Relaxed crystal structures

CaC2O2N2 (R3c), relaxed in r2SCAN:
{"group": "R3c", "cell": {"a": 11.503, "c": 12.074}, "sites": [["Ca", "18b", 0.0063, 0.3585, 0], ["C", "18b", 0.122, 0.0158, 0.1428], ["C", "18b", 0.1307, 0.0441, 0.883], ["O", "18b", 0.1261, 0.4242, 0.8152], ["O", "18b", 0.1663, 0.4086, 0.5448], ["N", "18b", 0.0165, 0.1263, 0.6417], ["N", "18b", 0.0461, 0.1353, 0.3842]]}

BaSrMgTeO6 (P4/nmm), relaxed in r2SCAN:
{"group": "P4/nmm", "origin": 2, "cell": {"a": 5.677, "c": 8.037}, "sites": [["Ba", "2a", 0.75, 0.25, 0], ["Sr", "2b", 0.75, 0.25, 0.5], ["Mg", "2c", 0.25, 0.25, 0.2545], ["Te", "2c", 0.25, 0.25, 0.744], ["O", "2c", 0.25, 0.25, 0.986], ["O", "2c", 0.25, 0.25, 0.5069], ["O", "8j", 0.51, 0.51, 0.2582]]}
